Relaxed structures from a DFT study of a free-standing (110) film of 8 cation layers cut from cubic (fluorite, Fm-3m) CeO2; at -2% biaxial strain, bare

They can include metastable forms, forms that only their symmetry keeps from distorting, and reference structures, such as a clean host or a free molecule. Many lattices were held, and may come from another functional. Learned potentials proposed many of the starting structures, and made any amorphous part.

A bulk crystal (CeO2), relaxed in r2SCAN+rVV10 with the lattice of the film's plane held:
{"group": "Immm", "cell": {"a": 3.761, "b": 3.918, "c": 5.318}, "sites": [["Ce", "2a", 0, 0, 0], ["O", "4j", 0, 0.5, 0.2485]]}

A film (16 Ce and 32 O atoms), relaxed in r2SCAN+rVV10:
48
Lattice="5.3183 0 0 0 7.5212 0 0 0 27.7" pbc="T T F"
O 1.275 1.868 7.019
O 4.031 1.868 7.019
O 1.275 5.628 7.019
O 4.032 5.629 7.019
Ce 5.313 3.748 7.145
Ce 5.313 7.509 7.145
Ce 2.654 1.868 8.874
Ce 2.654 5.629 8.874
O 1.31 3.748 8.952
O 3.998 3.749 8.952
O 1.31 7.508 8.952
O 3.998 7.509 8.952
O 1.332 1.868 10.906
O 3.977 1.868 10.906
Ce 5.314 3.749 10.94
O 1.332 5.629 10.906
O 3.977 5.628 10.906
Ce 5.314 7.509 10.94
Ce 2.655 1.868 12.854
O 1.318 3.748 12.873
O 3.993 3.749 12.873
Ce 2.655 5.629 12.854
O 1.318 7.509 12.873
O 3.993 7.509 12.873
O 1.334 1.869 14.827
O 3.977 1.868 14.827
Ce 5.315 3.749 14.845
O 1.334 5.629 14.827
O 3.977 5.629 14.827
Ce 5.315 7.51 14.845
Ce 2.656 1.869 16.759
O 1.32 3.749 16.793
O 3.992 3.749 16.793
Ce 2.656 5.629 16.759
O 1.32 7.509 16.793
O 3.992 7.51 16.793
O 1.341 1.869 18.747
O 3.971 1.868 18.747
O 1.341 5.629 18.747
O 3.971 5.629 18.747
Ce 5.315 3.749 18.825
Ce 5.315 7.51 18.825
Ce 2.657 1.869 20.555
Ce 2.657 5.629 20.555
O 1.377 3.749 20.681
O 3.939 3.749 20.68
O 1.377 7.51 20.681
O 3.939 7.509 20.68
